Relaxed structures: Fm-3m LaH2(111) on Fm-3m Al(110)

8 cells of LaH2(111) on 10 of Al(110), with [10-1] along [001]; the film is strained by +1.6% and −0.4% in the plane and +0.0% along its normal. The learned potential PET-MAD placed the film on the substrate, for up to three pairs of terminations. DFT then relaxed up to 6 Å on each side of the interface, with the rest of the substrate held and the rest of the film rigid, and the same atoms of each slab alone.

The interface (90 Al, 64 H and 32 La atoms), relaxed in r2SCAN+rVV10:
186
Lattice="0 7.9555 0 -14.0635 0 0 0 0 38.4" pbc="T T F"
Al -11.251 0.001 6.987
Al -8.438 0.001 6.987
Al -5.626 0.001 6.987
Al -2.813 0.001 6.987
Al 0 0.001 6.987
Al -11.251 3.978 6.987
Al -8.438 3.978 6.987
Al -5.626 3.978 6.987
Al -2.813 3.978 6.987
Al 0 3.978 6.987
Al -12.658 1.988 8.306
Al -9.845 1.988 8.306
Al -7.033 1.988 8.306
Al -4.22 1.988 8.306
Al -1.407 1.988 8.306
Al -12.658 5.965 8.306
Al -9.845 5.965 8.306
Al -7.033 5.965 8.306
Al -4.22 5.965 8.306
Al -1.407 5.965 8.306
Al -11.25 3.976 9.779
Al -8.437 3.976 9.779
Al -5.624 3.976 9.779
Al -2.812 3.976 9.779
Al 0.001 3.976 9.779
Al -11.25 7.954 9.779
Al -8.437 7.954 9.779
Al -5.624 7.954 9.779
Al -2.812 7.954 9.779
Al 0.001 7.954 9.779
Al -12.656 1.987 11.148
Al -9.843 1.987 11.148
Al -7.031 1.987 11.148
Al -4.218 1.987 11.148
Al -1.405 1.987 11.148
Al -12.656 5.965 11.148
Al -9.843 5.965 11.148
Al -7.031 5.965 11.148
Al -4.218 5.965 11.148
Al -1.405 5.965 11.148
Al -11.251 0 12.589
Al -8.438 0 12.589
Al -5.625 0 12.589
Al -2.813 0 12.589
Al 0 0 12.589
Al -11.251 3.978 12.589
Al -8.438 3.978 12.589
Al -5.625 3.978 12.589
Al -2.813 3.978 12.589
Al 0 3.978 12.589
Al -12.695 1.989 13.986
Al -9.817 1.989 13.982
Al -12.694 5.966 13.984
Al -9.817 5.967 13.984
Al -6.99 1.989 14.081
Al -4.209 1.989 14.101
Al -1.455 1.989 14.089
Al -6.988 5.967 14.081
Al -4.21 5.966 14.098
Al -1.456 5.967 14.083
Al -11.277 0.001 15.274
Al -11.277 3.977 15.275
Al -0.028 0.003 15.443
Al -8.405 3.979 15.437
Al -0.029 3.975 15.443
Al -8.405 7.954 15.436
Al -5.597 0.001 15.561
Al -5.598 3.977 15.56
Al -2.819 3.98 15.571
Al -2.819 7.953 15.57
Al -12.68 1.989 16.822
Al -9.841 1.989 16.755
Al -12.666 5.967 16.808
Al -9.838 5.967 16.762
Al -7.084 1.99 16.989
Al -7.085 5.967 16.995
Al -1.33 5.968 17.024
Al -4.21 1.988 17.131
Al -1.348 1.989 17.058
Al -4.224 5.966 17.113
Al -11.243 0.001 17.888
Al -11.243 3.976 17.888
Al -8.604 0.007 18.253
Al -13.884 3.99 18.3
Al -8.604 3.974 18.253
Al -13.884 7.946 18.3
Al -5.794 0.002 18.37
Al -5.795 3.975 18.369
Al -2.658 4.011 18.371
Al -2.659 7.922 18.372
H -13.699 3.996 20.171
H -13.698 7.947 20.171
H -10.072 1.996 20.602
H -10.069 5.973 20.584
H -3.146 1.996 20.743
La -7.712 1.995 20.801
La -0.884 1.994 20.76
La -7.709 5.972 20.797
La -0.886 5.972 20.79
La -11.241 0.004 20.97
La -11.241 3.988 20.97
La -4.263 0.013 21.136
La -4.263 3.98 21.134
H -8.975 0.004 21.716
H -6.623 0.011 21.687
H -1.873 0.043 21.717
H -12.561 1.995 21.671
H -1.873 3.946 21.717
H -8.975 3.985 21.716
H -6.623 3.98 21.677
H -12.583 5.973 21.669
H -3.047 5.974 21.701
H -5.422 1.997 21.759
H -5.457 5.974 21.771
H -7.832 1.996 23.291
H -0.802 1.995 23.271
H -7.833 5.972 23.288
H -0.79 5.973 23.278
H -11.342 0.006 23.389
H -11.342 3.984 23.389
H -4.314 0.003 23.519
H -4.314 3.988 23.517
La -12.557 1.995 24.144
La -12.553 5.973 24.145
La -9.019 0.004 24.154
La -1.961 0.022 24.171
La -5.511 1.995 24.219
La -9.019 3.986 24.154
La -1.961 3.968 24.171
La -5.535 5.973 24.227
H -13.724 0.006 24.96
H -6.693 0.006 24.96
H -10.208 1.995 24.96
H -3.177 1.995 24.96
H -13.724 3.984 24.96
H -6.693 3.984 24.96
H -10.208 5.973 24.96
H -3.177 5.973 24.96
H -9.015 0.005 26.601
H -1.984 0.005 26.601
H -12.531 1.994 26.601
H -5.499 1.994 26.601
H -9.015 3.983 26.601
H -1.984 3.983 26.601
H -12.531 5.972 26.601
H -5.499 5.972 26.601
La -13.72 0.007 27.41
La -6.688 0.007 27.41
La -10.204 1.995 27.41
La -3.173 1.995 27.41
La -13.72 3.984 27.41
La -6.688 3.984 27.41
La -10.204 5.973 27.41
La -3.173 5.973 27.41
H -11.394 0.008 28.249
H -4.362 0.008 28.249
H -7.878 1.996 28.249
H -0.846 1.996 28.249
H -11.394 3.985 28.249
H -4.362 3.985 28.249
H -7.878 5.974 28.249
H -0.846 5.974 28.249
H -13.73 0 29.888
H -6.698 0 29.888
H -10.214 1.989 29.888
H -3.183 1.989 29.888
H -13.73 3.978 29.888
H -6.698 3.978 29.888
H -10.214 5.967 29.888
H -3.183 5.967 29.888
La -11.394 0.004 30.589
La -4.362 0.004 30.589
La -7.878 1.993 30.589
La -0.847 1.993 30.589
La -11.394 3.982 30.589
La -4.362 3.982 30.589
La -7.878 5.971 30.589
La -0.847 5.971 30.589
H -9.065 0.002 31.47
H -2.033 0.002 31.47
H -12.581 1.991 31.47
H -5.549 1.991 31.47
H -9.065 3.98 31.47
H -2.033 3.98 31.47
H -12.581 5.969 31.47
H -5.549 5.969 31.47

The strained slab of Fm-3m LaH2(111) alone (64 H and 32 La atoms), relaxed in r2SCAN+rVV10:
96
Lattice="0 7.9555 0 -14.0635 0 0 0 0 25.6" pbc="T T F"
H -13.667 0.01 7.102
H -6.635 0.01 7.102
H -10.151 1.999 7.102
H -3.119 1.999 7.102
H -13.667 3.988 7.102
H -6.635 3.988 7.102
H -10.151 5.977 7.102
H -3.119 5.977 7.102
La -11.337 0.01 8.013
La -4.306 0.01 8.013
La -7.821 1.999 8.013
La -0.79 1.999 8.013
La -11.337 3.988 8.013
La -4.306 3.988 8.013
La -7.821 5.977 8.013
La -0.79 5.977 8.013
H -9.012 0.01 8.704
H -1.981 0.01 8.704
H -12.528 1.999 8.704
H -5.496 1.999 8.704
H -9.012 3.988 8.704
H -1.981 3.988 8.704
H -12.528 5.977 8.704
H -5.496 5.977 8.704
H -11.348 0.01 10.348
H -4.316 0.01 10.348
H -7.832 1.999 10.348
H -0.8 1.999 10.348
H -11.348 3.988 10.348
H -4.316 3.988 10.348
H -7.832 5.977 10.348
H -0.8 5.977 10.348
La -9.025 0.01 11.161
La -1.993 0.01 11.161
La -12.541 1.999 11.161
La -5.509 1.999 11.161
La -9.025 3.988 11.161
La -1.993 3.988 11.161
La -12.541 5.976 11.161
La -5.509 5.976 11.161
H -13.724 0.01 11.977
H -6.692 0.01 11.977
H -10.208 1.999 11.977
H -3.176 1.999 11.977
H -13.724 3.988 11.977
H -6.692 3.988 11.977
H -10.208 5.976 11.977
H -3.176 5.976 11.977
H -9.015 0.009 13.618
H -1.983 0.009 13.618
H -12.531 1.998 13.618
H -5.499 1.998 13.618
H -9.015 3.987 13.618
H -1.983 3.987 13.618
H -12.531 5.976 13.618
H -5.499 5.976 13.618
La -13.72 0.01 14.427
La -6.688 0.01 14.427
La -10.204 1.999 14.427
La -3.172 1.999 14.427
La -13.72 3.988 14.427
La -6.688 3.988 14.427
La -10.204 5.977 14.427
La -3.172 5.977 14.427
H -11.393 0.011 15.265
H -4.362 0.011 15.265
H -7.877 2 15.265
H -0.846 2 15.265
H -11.393 3.989 15.265
H -4.362 3.989 15.265
H -7.877 5.978 15.265
H -0.846 5.978 15.265
H -13.73 0.004 16.904
H -6.698 0.004 16.904
H -10.214 1.993 16.904
H -3.182 1.993 16.904
H -13.73 3.981 16.904
H -6.698 3.981 16.904
H -10.214 5.97 16.904
H -3.182 5.97 16.904
La -11.394 0.008 17.606
La -4.362 0.008 17.606
La -7.878 1.996 17.606
La -0.846 1.996 17.606
La -11.394 3.985 17.606
La -4.362 3.985 17.606
La -7.878 5.974 17.606
La -0.846 5.974 17.606
H -9.064 0.006 18.487
H -2.033 0.006 18.487
H -12.58 1.995 18.487
H -5.549 1.995 18.487
H -9.064 3.984 18.487
H -2.033 3.984 18.487
H -12.58 5.973 18.487
H -5.549 5.973 18.487
